Relaxed structures: Im-3m Fe(100) on Fm-3m NaCl(100)

2 cells of Fe(100) on 1 of NaCl(100), with [011] along [011]; the film is strained by −2.8% and −2.8% in the plane and +3.0% along its normal. The learned potential PET-MAD placed the film on the substrate, for up to three pairs of terminations. DFT then relaxed up to 6 Å on each side of the interface, with the rest of the substrate held and the rest of the film rigid, and the same atoms of each slab alone.

The interface (Cl7Fe18Na7), relaxed in r2SCAN+rVV10:
32
Lattice="3.9255 0 0 0 3.9255 0 0 0 44.8" pbc="T T F"
Cl 1.966 1.96 6.857
Na 0.003 3.925 6.963
Na 1.974 1.968 9.67
Cl 0.003 3.925 9.702
Na 0 0 12.469
Cl 1.963 1.963 12.469
Cl 0 0 15.245
Na 1.963 1.963 15.245
Na 0 0 18.02
Cl 1.963 1.963 18.02
Na 1.962 1.958 20.806
Cl 0 3.921 20.805
Cl 1.961 1.96 23.616
Na 0.001 3.923 23.594
Fe 0.942 1.054 26.655
Fe 2.892 3.004 26.658
Fe 2.901 1.046 28.097
Fe 0.934 3.012 28.096
Fe 0.937 1.048 29.592
Fe 2.898 3.009 29.592
Fe 2.9 1.046 31.092
Fe 0.936 3.011 31.092
Fe 0.936 1.047 32.566
Fe 2.899 3.01 32.566
Fe 2.899 1.047 34.037
Fe 0.936 3.01 34.037
Fe 0.936 1.047 35.508
Fe 2.899 3.01 35.508
Fe 2.899 1.047 36.979
Fe 0.936 3.01 36.979
Fe 0.936 1.047 38.45
Fe 2.899 3.01 38.45

The strained slab of Im-3m Fe(100) alone (Fe18), relaxed in r2SCAN+rVV10:
18
Lattice="3.9255 0 0 0 3.9255 0 0 0 25.6" pbc="T T F"
Fe 0.948 1.042 6.91
Fe 2.911 3.005 6.91
Fe 2.91 1.043 8.359
Fe 0.948 3.006 8.359
Fe 0.948 1.043 9.846
Fe 2.91 3.006 9.846
Fe 2.91 1.043 11.329
Fe 0.948 3.006 11.329
Fe 0.948 1.043 12.8
Fe 2.91 3.006 12.8
Fe 2.91 1.043 14.271
Fe 0.948 3.006 14.271
Fe 0.948 1.043 15.742
Fe 2.91 3.006 15.742
Fe 2.91 1.043 17.213
Fe 0.948 3.006 17.213
Fe 0.948 1.043 18.684
Fe 2.91 3.006 18.684
